Relaxed crystal structures

La2MgO4 (Cmce), relaxed in HSE06:
{"group": "Cmce", "cell": {"a": 5.503, "b": 12.415, "c": 5.612}, "sites": [["La", "8f", 0, 0.1374, 0.4877], ["Mg", "4a", 0, 0, 0], ["O", "8e", 0.25, 0.4847, 0.25], ["O", "8f", 0, 0.1785, 0.0617]]}

La2MgS4 (Fd-3m), relaxed in HSE06:
{"group": "Fd-3m", "origin": 2, "cell": {"a": 11.63}, "sites": [["Mg", "8a", 0.125, 0.125, 0.125], ["La", "16d", 0.5, 0.5, 0.5], ["S", "32e", 0.2517, 0.2517, 0.2517]]}

CsLaMgTe3 (Cmcm), relaxed in HSE06:
{"group": "Cmcm", "cell": {"a": 4.689, "b": 17.156, "c": 12.394}, "sites": [["Cs", "4c", 0, 0.7462, 0.25], ["La", "4a", 0, 0, 0], ["Mg", "4c", 0, 0.4654, 0.25], ["Te", "8f", 0, 0.3784, 0.0622], ["Te", "4c", 0, 0.0611, 0.25]]}

LaMgPO (P4/nmm), relaxed in HSE06:
{"group": "P4/nmm", "origin": 2, "cell": {"a": 4.147, "c": 9.049}, "sites": [["La", "2c", 0.25, 0.25, 0.1297], ["Mg", "2b", 0.75, 0.25, 0.5], ["P", "2c", 0.25, 0.25, 0.6676], ["O", "2a", 0.75, 0.25, 0]]}

BaLa2MgSe5 (I4/mcm), relaxed in HSE06:
{"group": "I4/mcm", "cell": {"a": 8.314, "c": 14.574}, "sites": [["Ba", "4a", 0, 0, 0.25], ["La", "8h", 0.1602, 0.6602, 0], ["Mg", "4b", 0, 0.5, 0.25], ["Se", "4c", 0, 0, 0], ["Se", "16l", 0.1536, 0.6536, 0.6337]]}

CsLaMgTe2S (Cmc21), relaxed in HSE06:
{"group": "Cmc2_1", "cell": {"a": 4.522, "b": 16.882, "c": 12.273}, "sites": [["Cs", "4a", 0, 0.7611, 0.265], ["La", "4a", 0, -0.0025, -0.0394], ["Mg", "4a", 0, 0.474, 0.2158], ["Te", "4a", 0, 0.371, 0.0412], ["S", "4a", 0, 0.4112, 0.3925], ["Te", "4a", 0, 0.074, 0.2079]]}

La2MgTeSe3 (Pnma), relaxed in r2SCAN:
{"group": "Pnma", "cell": {"a": 14.395, "b": 8.857, "c": 7.309}, "sites": [["La", "4a", 0, 0, 0], ["La", "4c", 0.2157, 0.25, 0.4704], ["Mg", "4c", 0.3959, 0.25, 0.8715], ["Se", "4c", 0.0651, 0.25, 0.7545], ["Te", "4c", 0.4121, 0.25, 0.2425], ["Se", "8d", 0.1795, 0.5208, 0.2148]]}

La2MgTe3Se (Pnma), relaxed in r2SCAN:
{"group": "Pnma", "cell": {"a": 15.448, "b": 9.185, "c": 7.414}, "sites": [["La", "4a", 0, 0, 0], ["La", "4c", 0.225, 0.25, 0.5313], ["Mg", "4c", 0.4179, 0.25, 0.9092], ["Se", "4c", 0.0648, 0.25, 0.7619], ["Te", "4c", 0.4014, 0.25, 0.2791], ["Te", "8d", 0.1679, 0.5089, 0.2592]]}

La2MgTe3Se (Pnma), relaxed in HSE06:
{"group": "Pnma", "cell": {"a": 15.439, "b": 9.171, "c": 7.395}, "sites": [["La", "4a", 0, 0, 0], ["La", "4c", 0.2247, 0.25, 0.5318], ["Mg", "4c", 0.4168, 0.25, 0.9092], ["Se", "4c", 0.0642, 0.25, 0.7616], ["Te", "4c", 0.4008, 0.25, 0.2803], ["Te", "8d", 0.1682, 0.509, 0.2579]]}

La2MgTe3Se (Pnma), relaxed in HSE06:
{"group": "Pnma", "cell": {"a": 15.826, "b": 9.249, "c": 7.191}, "sites": [["La", "4a", 0, 0, 0], ["La", "4c", 0.2461, 0.25, 0.4909], ["Mg", "4c", 0.4153, 0.25, 0.9406], ["Te", "4c", 0.0745, 0.25, 0.7353], ["Se", "4c", 0.4151, 0.25, 0.2981], ["Te", "8d", 0.1657, 0.5166, 0.2618]]}

LaYMgTeSe3 (Pnma), relaxed in r2SCAN:
{"group": "Pnma", "cell": {"a": 13.33, "b": 8.76, "c": 7.238}, "sites": [["Y", "4a", 0, 0, 0], ["La", "4c", 0.1968, 0.25, 0.4377], ["Mg", "4c", 0.3887, 0.25, 0.855], ["Se", "4c", 0.0686, 0.25, 0.7797], ["Te", "4c", 0.4348, 0.25, 0.2266], ["Se", "8d", 0.1882, 0.5224, 0.1835]]}

LaYMgTeSe3 (Pnma), relaxed in r2SCAN:
{"group": "Pnma", "cell": {"a": 14.996, "b": 8.505, "c": 6.985}, "sites": [["Y", "4a", 0, 0, 0], ["La", "4c", 0.2442, 0.25, 0.4551], ["Mg", "4c", 0.4058, 0.25, 0.9094], ["Te", "4c", 0.0788, 0.25, 0.7416], ["Se", "4c", 0.4242, 0.25, 0.2738], ["Se", "8d", 0.1632, 0.5159, 0.2229]]}

La3Y5Mg4Te4Se12 (Pm), relaxed in HSE06:
{"group": "Pm", "cell": {"a": 14.863, "b": 8.446, "c": 6.959, "beta": 90.02}, "sites": [["Y", "2c", 0, 0.2481, 0], ["Y", "2c", 0.4932, 0.2482, 0.4967], ["Y", "1a", 0.2409, 0, 0.4563], ["La", "1a", 0.7412, 0, 0.0395], ["La", "1b", 0.253, 0.5, 0.9534], ["La", "1b", 0.7521, 0.5, 0.5416], ["Mg", "1a", 0.3943, 0, 0.9051], ["Mg", "1a", 0.9053, 0, 0.5894], ["Mg", "1b", 0.0961, 0.5, 0.4086], ["Mg", "1b", 0.5908, 0.5, 0.088], ["Te", "1a", 0.0802, 0, 0.7344], ["Te", "1a", 0.5705, 0, 0.761], ["Te", "1b", 0.417, 0.5, 0.2381], ["Te", "1b", 0.921, 0.5, 0.2585], ["Se", "1a", 0.4111, 0, 0.2718], ["Se", "1a", 0.9214, 0, 0.2236], ["Se", "1b", 0.0732, 0.5, 0.7742], ["Se", "1b", 0.5701, 0.5, 0.7224], ["Se", "2c", 0.1641, 0.259, 0.2267], ["Se", "2c", 0.6585, 0.2639, 0.2761], ["Se", "2c", 0.8351, 0.235, 0.7759], ["Se", "2c", 0.3261, 0.2313, 0.7093]]}

La3YMg2Te2Se6 (P21/c), relaxed in r2SCAN:
{"group": "P2_1/c", "cell": {"a": 8.892, "b": 7.288, "c": 13.49, "beta": 89.53}, "sites": [["Y", "2a", 0, 0, 0], ["La", "2b", 0.5, 0, 0], ["La", "4e", 0.2486, 0.4424, 0.2009], ["Mg", "4e", 0.2413, 0.8587, 0.3882], ["Se", "4e", 0.2385, 0.7709, 0.0672], ["Te", "4e", 0.2416, 0.2275, 0.4308], ["Se", "4e", 0.5285, 0.2031, 0.1917], ["Se", "4e", 0.9808, 0.1843, 0.1867]]}
